Relaxed structures: Fm-3m ScN(100) on Fd-3m Si(100)

8 cells of ScN(100) on 5 of Si(100), with [010] along [01-3]; the film is strained by −4.7% and −4.7% in the plane and +2.4% along its normal. The learned potential PET-MAD placed the film on the substrate, for up to three pairs of terminations. DFT then relaxed up to 6 Å on each side of the interface, with the rest of the substrate held and the rest of the film rigid, and the same atoms of each slab alone.

The interface (10 H, 80 N, 80 Sc and 85 Si atoms), relaxed in r2SCAN+rVV10:
255
Lattice="3.8403 7.6806 0 -7.6806 3.8403 0 0 0 60.48" pbc="T T F"
H -1.918 1.659 7.278
H -5.758 5.5 7.278
H -1.918 5.5 7.278
H 1.923 5.5 7.278
H -1.918 9.34 7.278
H -5.766 3.691 8.428
H -1.926 3.691 8.428
H -5.766 7.531 8.428
H -1.926 7.531 8.428
H 1.915 7.531 8.428
Si -1.921 2.223 8.652
Si -5.761 6.063 8.652
Si -1.92 6.063 8.652
Si 1.92 6.063 8.652
Si -1.921 9.904 8.652
Si -0.001 1.895 9.943
Si -3.842 5.736 9.943
Si -0.001 5.736 9.943
Si -3.842 9.576 9.943
Si -0.001 9.576 9.943
Si -3.84 3.818 11.3
Si 0 3.818 11.3
Si -3.84 7.658 11.3
Si 0 7.658 11.3
Si -3.84 11.498 11.3
Si -5.761 3.842 12.656
Si -1.921 3.842 12.656
Si 1.92 3.842 12.656
Si -1.921 7.683 12.656
Si 1.92 7.683 12.656
Si -1.92 1.92 14.01
Si -5.76 5.76 14.01
Si -1.92 5.76 14.01
Si 1.92 5.76 14.01
Si -1.92 9.601 14.01
Si -3.84 1.92 15.368
Si 0 1.92 15.368
Si -3.84 5.76 15.368
Si 0 5.76 15.368
Si -3.84 9.601 15.368
Si 0 0 16.726
Si -3.84 3.84 16.726
Si 0 3.84 16.726
Si -3.84 7.681 16.726
Si 0 7.681 16.726
Si -5.76 3.84 18.083
Si -1.92 3.84 18.083
Si 1.92 3.84 18.083
Si -1.92 7.681 18.083
Si 1.92 7.681 18.083
Si -1.92 1.92 19.441
Si -5.76 5.76 19.441
Si -1.92 5.76 19.441
Si 1.92 5.76 19.441
Si -1.92 9.601 19.441
Si -3.84 1.92 20.799
Si 0 1.92 20.799
Si -3.84 5.76 20.799
Si 0 5.76 20.799
Si -3.84 9.601 20.799
Si 0 0 22.157
Si -3.84 3.84 22.157
Si 0 3.84 22.157
Si -3.84 7.681 22.157
Si 0 7.681 22.157
Si -5.76 3.84 23.514
Si -1.92 3.84 23.514
Si 1.92 3.84 23.514
Si -1.92 7.681 23.514
Si 1.92 7.681 23.514
Si -1.92 1.92 24.872
Si -5.76 5.76 24.872
Si -1.92 5.76 24.872
Si 1.92 5.76 24.872
Si -1.92 9.601 24.872
Si -0.007 1.998 26.196
Si -3.826 5.666 26.207
Si 0.004 5.863 26.244
Si -3.842 9.578 26.244
Si -0.003 9.545 26.269
Si -0.041 0.072 27.503
Si -0.028 3.944 27.534
Si -3.782 7.559 27.534
Si -3.795 3.766 27.623
Si 0.013 7.703 27.772
Si -5.799 3.848 28.844
Si -5.745 7.69 28.774
Si -1.865 3.856 29.026
Si -1.976 7.536 29.094
Si 2.029 7.799 29.068
Si -2.731 9.59 29.89
Si 2.618 5.738 29.953
Si -6.14 5.801 30.043
Si -1.044 2.073 30.373
Si -2.618 5.591 30.442
N -1.359 2.356 32.122
N -2.303 5.316 32.221
Sc -0.335 4.364 32.548
Sc -4.315 6.272 32.522
Sc -3.343 3.332 32.559
Sc 2.51 5.292 32.647
Sc -1.359 7.266 32.602
Sc 1.515 8.096 32.584
Sc -2.344 10.082 32.643
Sc 0.594 1.405 32.657
N 1.503 3.388 32.73
N -5.193 4.294 32.734
N 0.533 6.249 32.714
N -0.377 9.125 32.691
N 3.444 7.229 32.79
N -3.288 8.136 32.767
N -3.245 3.37 34.804
N -0.434 4.309 34.817
N 0.548 1.459 34.925
Sc 1.519 3.361 34.91
Sc -5.188 4.326 34.91
N -4.232 6.226 34.941
Sc 0.555 6.239 34.901
N -1.366 7.189 34.898
Sc 3.438 7.2 34.933
Sc -3.284 8.155 34.916
N 1.524 8.181 34.903
Sc -0.396 9.125 34.9
Sc -1.36 2.401 35.017
Sc -2.326 5.289 34.967
N 2.47 5.284 34.98
N -2.311 10.077 34.973
Sc 0.571 1.435 37.234
N -1.363 2.408 37.195
N 1.512 3.364 37.24
N -5.193 4.319 37.239
N -2.316 5.276 37.193
Sc 2.483 5.281 37.218
Sc -4.245 6.249 37.22
N 0.551 6.241 37.231
Sc -1.361 7.21 37.225
Sc 1.517 8.151 37.231
N -0.391 9.126 37.228
Sc -2.322 10.08 37.214
Sc -3.292 3.361 37.258
Sc -0.39 4.33 37.251
N 3.439 7.21 37.258
N -3.278 8.156 37.258
N 0.561 1.442 39.53
Sc -1.359 2.402 39.53
N -3.28 3.362 39.53
Sc 1.521 3.362 39.53
Sc -5.2 4.322 39.53
N -0.399 4.322 39.53
Sc -2.32 5.282 39.53
N 2.481 5.282 39.53
N -4.24 6.242 39.53
Sc 0.561 6.242 39.53
N -1.359 7.202 39.53
Sc 3.441 7.202 39.53
Sc -3.28 8.162 39.53
N 1.521 8.162 39.53
Sc -0.399 9.123 39.53
N -2.32 10.083 39.53
Sc 0.561 1.442 41.835
N -1.359 2.402 41.835
Sc -3.28 3.362 41.835
N 1.521 3.362 41.835
N -5.2 4.322 41.835
Sc -0.399 4.322 41.835
N -2.32 5.282 41.835
Sc 2.481 5.282 41.835
Sc -4.24 6.242 41.835
N 0.561 6.242 41.835
Sc -1.359 7.202 41.835
N 3.441 7.202 41.835
N -3.28 8.162 41.835
Sc 1.521 8.162 41.835
N -0.399 9.123 41.835
Sc -2.32 10.083 41.835
N 0.561 1.442 44.14
Sc -1.359 2.402 44.14
N -3.28 3.362 44.14
Sc 1.521 3.362 44.14
Sc -5.2 4.322 44.14
N -0.399 4.322 44.14
Sc -2.32 5.282 44.14
N 2.481 5.282 44.14
N -4.24 6.242 44.14
Sc 0.561 6.242 44.14
N -1.359 7.202 44.14
Sc 3.441 7.202 44.14
Sc -3.28 8.162 44.14
N 1.521 8.162 44.14
Sc -0.399 9.123 44.14
N -2.32 10.083 44.14
Sc 0.561 1.442 46.445
N -1.359 2.402 46.445
Sc -3.28 3.362 46.445
N 1.521 3.362 46.445
N -5.2 4.322 46.445
Sc -0.399 4.322 46.445
N -2.32 5.282 46.445
Sc 2.481 5.282 46.445
Sc -4.24 6.242 46.445
N 0.561 6.242 46.445
Sc -1.359 7.202 46.445
N 3.441 7.202 46.445
N -3.28 8.162 46.445
Sc 1.521 8.162 46.445
N -0.399 9.123 46.445
Sc -2.32 10.083 46.445
N 0.561 1.442 48.75
Sc -1.359 2.402 48.75
N -3.28 3.362 48.75
Sc 1.521 3.362 48.75
Sc -5.2 4.322 48.75
N -0.399 4.322 48.75
Sc -2.32 5.282 48.75
N 2.481 5.282 48.75
N -4.24 6.242 48.75
Sc 0.561 6.242 48.75
N -1.359 7.202 48.75
Sc 3.441 7.202 48.75
Sc -3.28 8.162 48.75
N 1.521 8.162 48.75
Sc -0.399 9.123 48.75
N -2.32 10.083 48.75
Sc 0.562 1.441 51.009
N -1.358 2.402 51.025
Sc -3.278 3.361 51.009
N 1.522 3.362 51.025
N -5.199 4.322 51.025
Sc -0.398 4.321 51.009
N -2.318 5.282 51.025
Sc 2.482 5.281 51.009
Sc -4.238 6.241 51.009
N 0.562 6.242 51.025
Sc -1.358 7.201 51.009
N 3.442 7.202 51.025
N -3.279 8.162 51.025
Sc 1.522 8.161 51.009
N -0.398 9.122 51.025
Sc -2.318 10.081 51.009
Sc -1.359 2.4 53.248
Sc 1.521 3.36 53.248
Sc -5.199 4.32 53.248
Sc -2.319 5.28 53.248
Sc 0.561 6.24 53.248
Sc 3.442 7.2 53.248
Sc -3.279 8.16 53.248
Sc -0.399 9.12 53.248
N 0.562 1.441 53.267
N -3.279 3.361 53.267
N -0.398 4.322 53.267
N 2.482 5.282 53.267
N -4.239 6.242 53.267
N -1.358 7.202 53.267
N 1.522 8.162 53.267
N -2.319 10.082 53.267

The strained slab of Fm-3m ScN(100) alone (80 N and 80 Sc atoms), relaxed in r2SCAN+rVV10:
160
Lattice="3.8403 7.6806 0 -7.6806 3.8403 0 0 0 33.6" pbc="T T F"
Sc 0.566 1.442 6.474
N -1.354 2.402 6.476
Sc -3.274 3.362 6.474
N 1.526 3.362 6.476
N -5.194 4.322 6.476
Sc -0.394 4.322 6.474
N -2.314 5.282 6.476
Sc 2.486 5.282 6.474
Sc -4.234 6.242 6.474
N 0.566 6.242 6.476
Sc -1.354 7.202 6.474
N 3.446 7.202 6.476
N -3.274 8.162 6.476
Sc 1.526 8.162 6.474
N -0.394 9.122 6.476
Sc -2.314 10.082 6.474
N 0.566 1.442 8.721
Sc -1.354 2.402 8.729
N -3.274 3.362 8.721
Sc 1.526 3.362 8.729
Sc -5.194 4.322 8.729
N -0.394 4.322 8.721
Sc -2.314 5.282 8.729
N 2.486 5.282 8.721
N -4.234 6.242 8.721
Sc 0.566 6.242 8.729
N -1.354 7.202 8.721
Sc 3.446 7.202 8.729
Sc -3.274 8.162 8.729
N 1.526 8.162 8.721
Sc -0.394 9.122 8.729
N -2.314 10.082 8.721
Sc 0.566 1.442 11.028
N -1.354 2.402 11.025
Sc -3.275 3.362 11.028
N 1.526 3.362 11.025
N -5.195 4.322 11.025
Sc -0.394 4.322 11.028
N -2.314 5.282 11.025
Sc 2.486 5.282 11.028
Sc -4.235 6.242 11.028
N 0.566 6.242 11.025
Sc -1.354 7.202 11.028
N 3.446 7.202 11.025
N -3.274 8.162 11.025
Sc 1.526 8.162 11.028
N -0.394 9.122 11.025
Sc -2.314 10.082 11.028
N 0.566 1.442 13.322
Sc -1.354 2.402 13.322
N -3.275 3.362 13.322
Sc 1.526 3.362 13.322
Sc -5.195 4.322 13.322
N -0.394 4.322 13.322
Sc -2.315 5.282 13.322
N 2.486 5.282 13.322
N -4.235 6.242 13.322
Sc 0.566 6.242 13.322
N -1.354 7.202 13.322
Sc 3.446 7.202 13.322
Sc -3.275 8.162 13.322
N 1.526 8.162 13.322
Sc -0.394 9.123 13.322
N -2.315 10.083 13.322
Sc 0.566 1.442 15.627
N -1.354 2.402 15.627
Sc -3.275 3.362 15.627
N 1.526 3.362 15.627
N -5.195 4.322 15.627
Sc -0.394 4.322 15.627
N -2.315 5.282 15.627
Sc 2.486 5.282 15.627
Sc -4.235 6.242 15.627
N 0.566 6.242 15.627
Sc -1.354 7.202 15.627
N 3.446 7.202 15.627
N -3.275 8.162 15.627
Sc 1.526 8.162 15.627
N -0.394 9.123 15.627
Sc -2.315 10.083 15.627
N 0.566 1.442 17.932
Sc -1.354 2.402 17.932
N -3.275 3.362 17.932
Sc 1.526 3.362 17.932
Sc -5.195 4.322 17.932
N -0.394 4.322 17.932
Sc -2.315 5.282 17.932
N 2.486 5.282 17.932
N -4.235 6.242 17.932
Sc 0.566 6.242 17.932
N -1.354 7.202 17.932
Sc 3.446 7.202 17.932
Sc -3.275 8.162 17.932
N 1.526 8.162 17.932
Sc -0.394 9.123 17.932
N -2.315 10.083 17.932
Sc 0.566 1.442 20.237
N -1.354 2.402 20.237
Sc -3.275 3.362 20.237
N 1.526 3.362 20.237
N -5.195 4.322 20.237
Sc -0.394 4.322 20.237
N -2.315 5.282 20.237
Sc 2.486 5.282 20.237
Sc -4.235 6.242 20.237
N 0.566 6.242 20.237
Sc -1.354 7.202 20.237
N 3.446 7.202 20.237
N -3.275 8.162 20.237
Sc 1.526 8.162 20.237
N -0.394 9.123 20.237
Sc -2.315 10.083 20.237
N 0.566 1.442 22.542
Sc -1.354 2.402 22.542
N -3.275 3.362 22.542
Sc 1.526 3.362 22.542
Sc -5.195 4.322 22.542
N -0.394 4.322 22.542
Sc -2.315 5.282 22.542
N 2.486 5.282 22.542
N -4.235 6.242 22.542
Sc 0.566 6.242 22.542
N -1.354 7.202 22.542
Sc 3.446 7.202 22.542
Sc -3.275 8.162 22.542
N 1.526 8.162 22.542
Sc -0.394 9.123 22.542
N -2.315 10.083 22.542
Sc 0.567 1.441 24.802
N -1.353 2.402 24.817
Sc -3.273 3.361 24.802
N 1.527 3.362 24.817
N -5.194 4.322 24.817
Sc -0.393 4.321 24.802
N -2.314 5.282 24.817
Sc 2.487 5.281 24.802
Sc -4.233 6.241 24.802
N 0.567 6.242 24.817
Sc -1.353 7.201 24.802
N 3.447 7.202 24.817
N -3.274 8.162 24.817
Sc 1.527 8.161 24.802
N -0.393 9.122 24.817
Sc -2.313 10.081 24.802
Sc -1.354 2.4 27.04
Sc 1.526 3.36 27.04
Sc -5.194 4.32 27.04
Sc -2.314 5.28 27.04
Sc 0.566 6.24 27.04
Sc 3.447 7.2 27.04
Sc -3.274 8.16 27.04
Sc -0.394 9.12 27.04
N 0.567 1.441 27.06
N -3.274 3.361 27.06
N -0.393 4.322 27.06
N 2.487 5.282 27.06
N -4.234 6.242 27.06
N -1.353 7.202 27.06
N 1.527 8.162 27.06
N -2.314 10.082 27.06
